Relaxed structures: Fm-3m SrF2(110) on P-4m2 InGaP2(100) [zincblende (110)]

1 cell of SrF2(110) on 1 of InGaP2(100), with [1-10] along [010]; the film is strained by −1.1% and −2.4% in the plane and +1.6% along its normal. The learned potential PET-MAD placed the film on the substrate, for up to three pairs of terminations. DFT then relaxed up to 6 Å on each side of the interface, with the rest of the substrate held and the rest of the film rigid, and the same atoms of each slab alone.

The interface (18 F, 6 Ga, 6 In, 12 P and 9 Sr atoms), relaxed in r2SCAN+rVV10:
51
Lattice="3.9847 0 0 0 5.7092 0 0 0 56" pbc="T T F"
P 3.98 1.449 7.39
Ga 1.989 2.497 8.085
In 0.002 0.016 9.527
P 1.992 4.179 9.702
P 0.002 1.523 11.611
Ga 1.995 2.837 11.676
In 0 0 13.634
P 1.992 4.161 13.634
P 0 1.548 15.626
Ga 1.992 2.855 15.626
In 0 0 17.619
P 1.992 4.161 17.619
P 0 1.548 19.611
Ga 1.992 2.855 19.611
In 0 0 21.603
P 1.992 4.161 21.603
P 0 1.548 23.596
Ga 1.992 2.855 23.596
In 3.984 0.014 25.613
P 1.991 4.163 25.57
P 3.984 1.565 27.638
Ga 1.991 2.887 27.565
In 3.984 5.482 29.421
P 1.992 4.048 29.597
F 3.983 0.68 31.512
Sr 1.991 2.172 32.011
F 3.983 3.397 32.279
F 1.99 0.718 33.974
Sr 3.983 4.962 34.044
F 1.99 3.55 34.14
F 3.983 0.678 36.105
Sr 1.99 2.128 36.129
F 3.983 3.58 36.14
F 1.99 0.719 38.195
F 1.99 3.533 38.195
Sr 3.982 4.98 38.195
F 3.983 0.678 40.27
Sr 1.99 2.126 40.269
F 3.983 3.574 40.269
F 1.99 0.719 42.343
F 1.99 3.533 42.344
Sr 3.982 4.98 42.344
F 3.983 0.673 44.428
Sr 1.99 2.125 44.395
F 3.983 3.577 44.427
F 1.99 0.719 46.466
F 1.991 3.532 46.466
Sr 3.982 4.98 46.551
Sr 1.991 2.124 48.414
F 0 0.752 48.557
F 0 3.495 48.55

The strained slab of Fm-3m SrF2(110) alone (18 F and 9 Sr atoms), relaxed in r2SCAN+rVV10:
27
Lattice="3.9847 0 0 0 5.7092 0 0 0 30.24" pbc="T T F"
F 3.983 0.754 6.832
F 3.983 3.498 6.841
Sr 1.99 2.127 6.975
Sr 3.981 4.983 8.839
F 1.99 0.721 8.924
F 1.99 3.535 8.925
F 3.983 0.679 10.963
Sr 1.99 2.13 10.994
F 3.982 3.582 10.964
F 1.989 0.725 13.046
F 1.989 3.538 13.046
Sr 3.981 4.986 13.046
F 3.982 0.684 15.121
Sr 1.989 2.132 15.121
F 3.982 3.579 15.121
F 1.989 0.725 17.195
F 1.989 3.538 17.195
Sr 3.981 4.986 17.195
Sr 1.989 2.131 19.246
F 3.982 0.679 19.279
F 3.982 3.582 19.279
F 1.989 0.724 21.317
F 1.99 3.538 21.317
Sr 3.981 4.986 21.402
Sr 1.99 2.13 23.266
F 3.983 0.757 23.408
F 3.983 3.501 23.402

The interface (18 F, 6 Ga, 6 In, 12 P and 9 Sr atoms), relaxed in r2SCAN+rVV10:
51
Lattice="3.9847 0 0 0 5.7092 0 0 0 56" pbc="T T F"
P 1.987 3.951 7.469
In 3.978 5.305 8.035
P 0.001 1.534 9.608
Ga 1.994 2.845 9.579
P 1.992 4.134 11.608
In 0.001 5.697 11.64
P 0 1.548 13.609
Ga 1.992 2.855 13.609
In 0 0 15.601
P 1.992 4.161 15.601
P 0 1.548 17.594
Ga 1.992 2.855 17.594
In 0 0 19.586
P 1.992 4.161 19.586
P 0 1.548 21.578
Ga 1.992 2.855 21.578
In 0 0 23.571
P 1.992 4.161 23.571
P 0 1.536 25.581
Ga 1.992 2.848 25.551
P 1.991 4.162 27.536
In 3.983 0.01 27.61
Ga 1.991 2.616 29.321
P 3.983 1.442 29.7
F 1.992 3.652 31.038
Sr 3.984 4.952 31.826
F 1.992 0.401 32.249
F 3.984 3.453 33.804
Sr 1.991 1.964 33.984
F 3.984 0.577 34.078
F 1.991 3.393 36.013
Sr 3.983 4.843 36.028
F 1.991 0.581 36.063
F 3.984 0.533 38.106
Sr 1.991 1.981 38.105
F 3.984 3.429 38.105
F 1.991 0.575 40.18
F 1.991 3.388 40.18
Sr 3.983 4.836 40.18
F 3.984 0.533 42.254
Sr 1.991 1.981 42.254
F 3.984 3.429 42.254
F 1.992 0.578 44.338
F 1.992 3.383 44.338
Sr 3.983 4.835 44.306
F 3.984 0.533 46.376
F 3.984 3.429 46.377
Sr 1.99 1.981 46.461
Sr 0 4.835 48.325
F 1.993 0.496 48.461
F 1.993 3.462 48.467
